Relaxed point defects in Y2Ta3Ge4 (P41212)

Each is one defect in a periodic cell, named by the atoms that it adds and removes. Nearby atoms may have rearranged, and its site needn't be the most stable one. Unless it was free, the lattice is the bulk crystal's, which may come from another functional.

One Y vacancy (Ge32Ta24Y15), relaxed in r2SCAN:
71
Lattice="7.1244 7.1244 0 -7.1244 7.1244 0 0 0 13.1955" pbc="T T T"
Ta 1.195 1.198 0.016
Ta 1.208 8.329 0.005
Y -3.571 5.967 0.415
Y 3.556 5.974 0.389
Ge 1.448 10.961 0.87
Ge 1.353 3.739 0.995
Ge -1.434 8.056 0.957
Ge 5.77 8.152 1.046
Ta 0.073 6.015 1.603
Ta 0.049 13.134 1.586
Ta -3.633 9.576 1.669
Ta 3.475 9.574 1.663
Ge -2.105 4.442 2.359
Ge -5.068 7.422 2.449
Ge 2.117 7.386 2.44
Ge -2.14 11.631 2.351
Y 0.009 9.534 2.911
Ta -4.771 4.77 3.303
Ta 2.364 4.763 3.288
Y -2.412 7.106 3.673
Y 4.795 7.201 3.672
Ge -0.254 4.924 4.104
Ge -4.569 9.274 4.199
Ge 2.634 9.259 4.249
Ge -0.264 12.156 4.162
Ta -2.446 3.629 4.93
Ta -2.445 10.738 4.9
Ta 1.105 7.039 4.964
Ta -5.993 7.057 5.003
Ge -0.935 8.545 5.632
Ge -0.91 1.442 5.678
Ge -3.823 5.673 5.724
Ge 3.314 5.677 5.696
Y 1.149 3.565 6.182
Y 1.156 10.698 6.207
Ta -1.199 5.915 6.575
Ta 5.921 5.923 6.598
Y -3.551 8.284 6.973
Y 3.574 8.272 6.985
Ge -1.457 3.293 7.476
Ge 1.427 6.186 7.538
Ge -1.46 10.42 7.457
Ge -5.696 6.191 7.558
Ta -0.059 1.123 8.23
Ta -0.063 8.243 8.208
Ta -3.498 4.684 8.281
Ta 3.627 4.69 8.267
Ge 2.137 2.636 8.947
Ge 2.134 9.755 8.94
Ge -2.101 6.858 9.018
Ge 5.023 6.86 9.036
Y -0.012 4.715 9.509
Y -0.017 11.837 9.51
Ta -2.365 9.486 9.896
Ta 4.762 9.484 9.905
Y -4.709 7.138 10.275
Y 2.404 7.139 10.281
Ge 0.262 2.107 10.784
Ge 0.264 9.225 10.767
Ge -2.631 4.99 10.858
Ge 4.486 4.991 10.851
Ta 2.436 3.502 11.525
Ta 2.443 10.615 11.514
Ta -1.115 7.178 11.581
Ta 5.999 7.185 11.589
Ge 0.94 12.826 12.233
Ge 0.946 5.682 12.253
Ge -3.302 8.578 12.327
Ge 3.849 8.576 12.343
Y -1.155 3.555 12.825
Y -1.158 10.678 12.805

One Ta vacancy (Ge32Ta23Y16), relaxed in r2SCAN:
71
Lattice="7.1244 7.1244 0 -7.1244 7.1244 0 0 0 13.1955" pbc="T T T"
Ta 1.199 1.202 0
Y -3.568 5.967 0.395
Y 3.567 5.971 0.379
Ge 1.47 3.822 0.86
Ge 1.459 10.952 0.879
Ge -1.412 8.045 0.97
Ge 5.704 8.069 0.963
Ta 0.101 5.99 1.622
Ta 0.067 13.131 1.609
Ta -3.614 9.566 1.665
Ta 3.507 9.565 1.681
Ge -2.097 4.5 2.374
Ge -5.019 7.405 2.431
Ge 2.116 7.382 2.432
Ge -2.117 11.604 2.351
Y 0.02 2.45 2.926
Y 0.034 9.531 2.928
Ta 2.383 4.741 3.266
Ta -4.752 4.798 3.289
Y -2.409 7.124 3.713
Y 4.739 7.113 3.676
Ge -0.171 5.215 4.223
Ge 2.62 9.31 4.226
Ge -0.254 12.161 4.157
Ge -4.474 9.265 4.254
Ta -2.436 3.625 4.893
Ta -2.423 10.756 4.934
Ta -5.993 7.07 4.985
Ge -0.919 1.442 5.634
Ge -3.816 5.669 5.736
Ge 3.264 5.693 5.671
Ge -0.846 8.512 5.709
Y 1.143 3.594 6.189
Y 1.142 10.728 6.208
Ta -1.232 5.934 6.629
Ta 5.919 5.922 6.586
Y -3.57 8.286 6.996
Y 3.565 8.274 6.964
Ge -1.483 3.305 7.453
Ge -1.485 10.407 7.457
Ge -5.707 6.201 7.556
Ge 1.404 6.214 7.551
Ta -0.064 1.135 8.211
Ta 3.601 4.713 8.246
Ta -3.516 4.687 8.292
Ta -0.088 8.227 8.254
Ge 2.126 2.649 8.935
Ge 2.119 9.758 8.93
Ge -2.131 6.86 9.048
Ge 5.012 6.87 9.004
Y -0.019 4.712 9.504
Y -0.032 11.836 9.501
Ta -2.381 9.491 9.906
Ta 4.753 9.485 9.885
Y -4.73 7.147 10.284
Y 2.408 7.136 10.281
Ge 0.254 2.106 10.763
Ge 4.481 4.989 10.837
Ge 0.264 9.229 10.771
Ge -2.641 4.992 10.855
Ta 2.44 3.49 11.521
Ta 2.43 10.624 11.527
Ta -1.125 7.189 11.58
Ta 5.996 7.185 11.573
Ge 0.928 5.697 12.232
Ge 0.928 12.822 12.239
Ge -3.296 8.576 12.333
Ge 3.831 8.584 12.317
Y -1.154 3.551 12.81
Y -1.153 10.671 12.808
Ta 1.216 8.335 13.193

One Ge vacancy (Ge31Ta24Y16), relaxed in r2SCAN:
71
Lattice="7.1244 7.1244 0 -7.1244 7.1244 0 0 0 13.1955" pbc="T T T"
Ta 1.185 1.195 0.008
Y -3.598 5.973 0.409
Y 3.537 5.988 0.38
Ge 1.463 3.829 0.898
Ge 1.451 10.947 0.872
Ge -1.448 8.057 0.958
Ge 5.705 8.063 0.976
Ta 0.051 6.017 1.611
Ta 0.066 13.122 1.617
Ta 3.5 9.571 1.683
Ta -3.641 9.556 1.769
Ge -2.118 4.494 2.346
Ge -2.145 11.631 2.319
Ge 2.095 7.404 2.426
Ge -5.038 7.42 2.51
Y 0.065 2.395 2.94
Y -0.009 9.526 2.91
Ta 2.372 4.814 3.301
Ta 2.362 11.867 3.303
Y -2.428 7.115 3.685
Y 4.715 7.121 3.678
Ge -0.237 5.019 4.161
Ge -0.306 12.108 4.159
Ge 2.631 9.267 4.254
Ta -2.43 3.627 4.911
Ta -2.502 10.747 4.872
Ta -6.029 6.956 4.98
Ta 1.11 7.094 4.979
Ge -0.874 1.432 5.618
Ge -0.984 8.557 5.636
Ge -3.819 5.669 5.728
Ge 3.292 5.688 5.715
Y 1.216 3.57 6.159
Y 1.143 10.687 6.211
Ta -1.202 5.919 6.595
Ta -1.205 13.034 6.576
Y -3.556 8.253 7.035
Y 3.593 8.291 6.974
Ge -1.429 3.3 7.454
Ge 1.426 6.189 7.545
Ge -1.471 10.42 7.458
Ge -5.695 6.168 7.574
Ta -0.043 1.117 8.21
Ta -0.061 8.25 8.21
Ta -3.487 4.676 8.289
Ta 3.621 4.686 8.266
Ge 2.132 2.64 8.948
Ge 2.135 9.752 8.937
Ge -2.096 6.856 9.038
Ge 5.027 6.863 9.016
Y -0.014 4.717 9.51
Y -0.025 11.832 9.518
Ta -2.356 2.363 9.889
Ta -2.367 9.48 9.903
Y -4.712 7.14 10.299
Y 2.411 7.14 10.279
Ge 0.259 2.102 10.765
Ge 4.483 4.987 10.849
Ge 0.257 9.226 10.767
Ge -2.635 4.99 10.865
Ta 2.429 3.502 11.532
Ta 2.431 10.625 11.51
Ta -1.134 7.194 11.59
Ta 6 7.189 11.587
Ge 0.92 5.7 12.239
Ge 0.925 12.819 12.245
Ge 3.827 8.596 12.324
Ge -3.313 8.602 12.364
Y -1.148 3.549 12.814
Y -1.164 10.676 12.813
Ta 1.193 8.332 13.192
